Relaxed structures: P6/mmm VB2(10-12) on Pm-3m Ti3InN(100)

2 cells of VB2(10-12) on 2 of Ti3InN(100), with [10-1-1] along [011]; the film is strained by −1.0% and −1.2% in the plane and +0.5% along its normal. The learned potential PET-MAD placed the film on the substrate, for up to three pairs of terminations. DFT then relaxed up to 6 Å on each side of the interface, with the rest of the substrate held and the rest of the film rigid, and the same atoms of each slab alone.

The interface (32 B, 6 In, 6 N, 18 Ti and 16 V atoms), relaxed in r2SCAN+rVV10:
78
Lattice="4.1785 4.1785 0 -4.1785 4.1785 0 0 0 35.84" pbc="T T F"
In -0.001 4.176 6.866
In -0.001 8.355 6.866
Ti -2.09 2.089 7.054
Ti 2.088 2.089 7.054
Ti -0.004 2.088 8.984
Ti -2.088 4.18 8.987
Ti 2.091 4.18 8.987
Ti -0.004 6.267 8.984
N 2.086 2.091 9.107
N 2.086 6.269 9.107
In 0.001 0.003 11.133
Ti -2.086 2.092 11.144
Ti 2.092 2.092 11.144
In 0.001 4.181 11.133
Ti -0.011 2.084 13.213
N 2.087 2.088 13.203
Ti -2.093 4.169 13.213
Ti 2.083 4.181 13.218
Ti 0.002 6.265 13.219
N 2.085 6.265 13.253
Ti 2.064 2.067 15.254
Ti -2.086 2.094 15.352
In -0.005 4.175 15.358
In 4.168 4.17 15.38
N 2.1 2.103 17.212
N 2.058 6.238 17.354
Ti 0.042 2.113 17.642
Ti 2.054 4.126 17.62
Ti -2.056 4.223 17.644
Ti -0.054 6.25 17.615
V -2.076 2.101 19.34
V -0.01 8.346 19.319
B -0.449 3.725 19.388
B -2.62 5.734 19.619
B -0.003 2.112 19.979
B -2.063 4.173 19.979
V 1.534 3.623 20.518
V -0.553 5.71 20.517
B 3.119 5.212 20.928
B 1.035 7.296 20.927
B 1.542 5.719 21.361
B -0.546 7.809 21.353
V -1.056 3.12 21.805
V -3.146 5.208 21.811
B 0.504 4.68 22.215
B -1.583 6.772 22.22
B 1.034 3.121 22.655
B -1.056 5.21 22.655
V 2.603 4.693 23.104
V 0.516 6.78 23.103
B -0.004 2.084 23.536
B -2.092 4.173 23.536
B -1.568 2.608 23.962
B -3.659 4.696 23.967
V -0.002 4.174 24.411
V -2.091 6.264 24.411
B 1.572 5.749 24.84
B -0.517 7.838 24.84
B 2.097 4.185 25.27
B 0.008 6.274 25.27
V -0.524 1.563 25.703
V -2.614 3.652 25.703
B 1.05 3.138 26.129
B -1.039 5.227 26.129
B -0.531 3.646 26.563
B -2.62 5.735 26.563
V 1.062 5.237 26.963
V -1.027 7.327 26.963
B -1.556 2.621 27.563
B -3.645 4.71 27.563
B -1.016 1.071 28.042
B -3.106 3.16 28.042
V 0.603 2.691 28.201
V -1.487 4.78 28.201
B 2.086 4.173 28.806
B -0.003 6.263 28.806
B 0.465 4.64 29.026
B -1.625 6.729 29.026

The strained slab of P6/mmm VB2(10-12) alone (32 B and 16 V atoms), relaxed in r2SCAN+rVV10:
48
Lattice="4.1785 4.1785 0 -4.1785 4.1785 0 0 0 23.04" pbc="T T F"
V 4.174 4.175 6.672
V 2.085 6.264 6.672
B 1.585 1.585 6.959
B -0.505 3.674 6.959
B 0.022 2.112 7.097
B -2.067 4.201 7.097
V 1.519 3.608 7.878
V -0.57 5.698 7.878
B 3.12 5.21 8.191
B 1.031 7.299 8.191
B 3.627 3.627 8.67
B 1.537 5.716 8.67
V 1.009 1.009 9.155
V -1.081 3.098 9.155
B 2.582 2.583 9.544
B 0.493 4.672 9.544
B 1.013 3.103 9.976
B -1.076 5.192 9.976
V 2.591 4.681 10.418
V 0.502 6.77 10.418
B -0.02 2.07 10.859
B -2.109 4.159 10.859
B 0.505 0.505 11.289
B -1.584 2.595 11.289
V 2.074 2.074 11.734
V -0.015 4.163 11.734
B 3.648 3.648 12.163
B 1.558 5.738 12.163
B 2.084 4.174 12.593
B -0.005 6.263 12.593
V -0.538 1.552 13.026
V -2.627 3.641 13.026
B 1.037 3.127 13.453
B -1.053 5.216 13.453
B 1.545 1.546 13.887
B -0.544 3.635 13.887
V 1.049 5.226 14.287
V -1.04 7.316 14.287
B 0.52 0.52 14.886
B -1.57 2.61 14.886
B -1.03 1.06 15.366
B -3.119 3.149 15.366
V 0.589 2.68 15.524
V -1.5 4.769 15.524
B 2.072 4.162 16.129
B -0.017 6.252 16.129
B 2.54 2.54 16.349
B 0.451 4.629 16.349

The interface (32 B, 6 In, 6 N, 18 Ti and 16 V atoms), relaxed in r2SCAN+rVV10:
78
Lattice="4.1785 4.1785 0 -4.1785 4.1785 0 0 0 35.84" pbc="T T F"
In -0.001 4.176 7.078
In -0.001 8.355 7.078
Ti -2.09 2.089 7.267
Ti 2.088 2.089 7.267
Ti -0.004 2.088 9.196
Ti -2.088 4.18 9.199
Ti 2.091 4.18 9.199
Ti -0.004 6.267 9.196
N 2.086 2.091 9.319
N 2.086 6.269 9.319
In 0.001 0.003 11.345
In 0.001 4.181 11.345
Ti -2.086 2.092 11.356
Ti 2.092 2.092 11.356
N -2.081 2.099 13.414
Ti 0.01 2.102 13.42
Ti -2.077 4.189 13.42
Ti 2.105 4.182 13.439
Ti 0.003 6.284 13.439
N 2.092 2.092 13.469
In 0.054 0.055 15.498
In 0.028 4.208 15.484
Ti 2.03 6.209 15.461
Ti 2.225 2.225 15.554
Ti 0.128 2.187 17.389
Ti -1.995 4.304 17.39
N 2.04 6.217 17.402
N -1.972 6.382 17.742
Ti 2.176 4.2 18.404
Ti 0.025 6.348 18.404
B -1.85 2.325 18.836
B -0.413 1.656 19.337
B -2.518 3.761 19.338
B -4.076 4.276 19.265
V -2.524 5.829 19.862
V -0.457 3.717 19.964
B 1.145 5.319 20.183
B -0.935 7.418 20.29
B 1.663 3.762 20.675
B -0.413 5.837 20.676
V -0.959 1.101 21.27
V -3.073 3.215 21.27
B 0.627 2.708 21.611
B -1.466 4.802 21.611
B -0.951 3.223 22.048
B -3.029 5.323 22.07
V 0.628 4.802 22.491
V -1.473 6.88 22.499
B -1.991 2.183 22.94
B -4.077 4.275 22.939
B 2.712 4.797 23.393
B 0.623 6.886 23.393
V 0.1 2.191 23.8
V -1.983 4.275 23.8
B 1.669 3.754 24.253
B -0.42 5.843 24.253
B 0.111 4.285 24.684
B -1.978 6.374 24.684
V 1.675 5.848 25.121
V -0.415 7.938 25.121
B -0.926 3.249 25.553
B -3.015 5.338 25.553
B -0.405 1.681 25.98
B -2.494 3.771 25.98
V 1.161 3.245 26.378
V -0.928 5.334 26.378
B 2.734 4.821 26.872
B 0.645 6.91 26.872
B 1.155 5.331 27.325
B -0.934 7.42 27.325
V -1.422 2.753 27.645
V -3.512 4.842 27.645
B 0.089 4.265 28.395
B -2 6.354 28.395
B 0.61 2.696 28.581
B -1.48 4.786 28.581
V 2.198 4.285 28.855
V 0.109 6.374 28.855

The strained slab of P6/mmm VB2(10-12) alone (32 B and 16 V atoms), relaxed in r2SCAN+rVV10:
48
Lattice="4.1785 4.1785 0 -4.1785 4.1785 0 0 0 23.04" pbc="T T F"
B -0.361 1.724 6.679
B -2.45 3.813 6.679
B -1.953 2.221 6.904
B -4.043 4.31 6.904
V -0.471 3.703 7.493
V -2.56 5.792 7.493
B 1.145 5.318 7.683
B -0.945 7.408 7.683
B 1.679 3.763 8.142
B -0.411 5.853 8.142
V -0.951 1.134 8.723
V -3.04 3.223 8.723
B 0.645 2.73 9.121
B -1.444 4.819 9.121
B -0.939 3.235 9.562
B -3.028 5.324 9.562
V 0.634 4.808 10.013
V -1.455 6.897 10.013
B -1.978 2.196 10.437
B -4.067 4.285 10.438
B 2.72 4.805 10.867
B 0.631 6.894 10.867
V 0.114 2.199 11.297
V -1.976 4.288 11.297
B 1.682 3.767 11.746
B -0.407 5.856 11.746
B 0.124 4.298 12.178
B -1.965 6.387 12.178
V 1.688 5.862 12.615
V -0.402 7.951 12.615
B -0.913 3.262 13.047
B -3.002 5.351 13.047
B -0.392 1.694 13.474
B -2.481 3.784 13.474
V 1.174 3.258 13.872
V -0.915 5.347 13.872
B 2.747 4.834 14.366
B 0.658 6.923 14.366
B 1.169 5.344 14.819
B -0.921 7.433 14.819
V -1.409 2.766 15.138
V -3.499 4.855 15.138
B 0.102 4.278 15.889
B -1.987 6.368 15.889
B 0.623 2.71 16.075
B -1.466 4.799 16.075
V 2.211 4.298 16.348
V 0.122 6.387 16.348

The interface (32 B, 6 In, 6 N, 18 Ti and 16 V atoms), relaxed in r2SCAN+rVV10:
78
Lattice="4.1785 4.1785 0 -4.1785 4.1785 0 0 0 35.84" pbc="T T F"
N -2.089 6.265 6.97
N 2.089 6.265 6.97
Ti -0.004 2.089 7.224
Ti -2.093 4.175 7.225
Ti 2.086 4.175 7.225
Ti -0.004 6.267 7.224
Ti 2.086 2.091 9.199
In -0.003 4.18 9.213
In 4.176 4.18 9.213
Ti 2.086 6.269 9.199
Ti -0.008 2.086 11.279
N 2.084 2.092 11.305
Ti -2.09 4.182 11.28
Ti 2.089 4.182 11.28
Ti -0.008 6.265 11.279
N 2.084 6.27 11.305
In -0.002 0.001 13.37
Ti 2.083 2.086 13.392
In 0 4.182 13.351
Ti 2.086 6.268 13.369
Ti 0.021 2.116 15.419
Ti -2.066 4.204 15.419
Ti 2.064 4.189 15.409
Ti 0.006 6.248 15.409
N -2.078 2.105 15.47
N 2.105 2.109 15.542
In 4.132 4.137 17.319
Ti -1.936 2.248 17.531
In 0.054 4.237 17.504
Ti 1.962 1.966 17.626
V 2.178 4.248 19.224
V 0.063 6.362 19.224
B -0.427 1.647 19.48
B -2.539 3.759 19.479
B 0.076 0.082 19.918
B -2.009 2.176 19.876
V -0.495 3.691 20.422
V 1.593 1.6 20.474
B 3.182 3.189 20.828
B 1.096 5.281 20.81
B 1.608 3.707 21.249
B -0.478 5.793 21.249
V -0.998 1.109 21.714
V -3.076 3.188 21.714
B 0.569 2.673 22.13
B -1.513 4.755 22.129
B 1.099 1.106 22.565
B -0.987 3.198 22.57
V 2.674 2.68 23.011
V 0.579 4.765 23.01
B 0.063 0.07 23.447
B -2.028 2.157 23.443
B 2.675 4.772 23.874
B 0.587 6.861 23.874
V 0.064 2.16 24.319
V -2.025 4.249 24.319
B 1.638 3.734 24.748
B -0.452 5.823 24.748
B 2.163 2.17 25.178
B 0.074 4.259 25.178
V 3.72 3.727 25.612
V 1.631 5.816 25.612
B 1.116 1.123 26.038
B -0.973 3.213 26.038
B -0.465 1.631 26.472
B -2.554 3.721 26.472
V 1.128 3.223 26.872
V -0.961 5.312 26.872
B 2.688 4.785 27.471
B 0.599 6.874 27.471
B 3.228 3.235 27.951
B 1.139 5.324 27.951
V 0.668 0.676 28.109
V -1.421 2.766 28.109
B 2.152 2.159 28.714
B 0.062 4.248 28.714
B 0.53 2.626 28.934
B -1.559 4.715 28.934
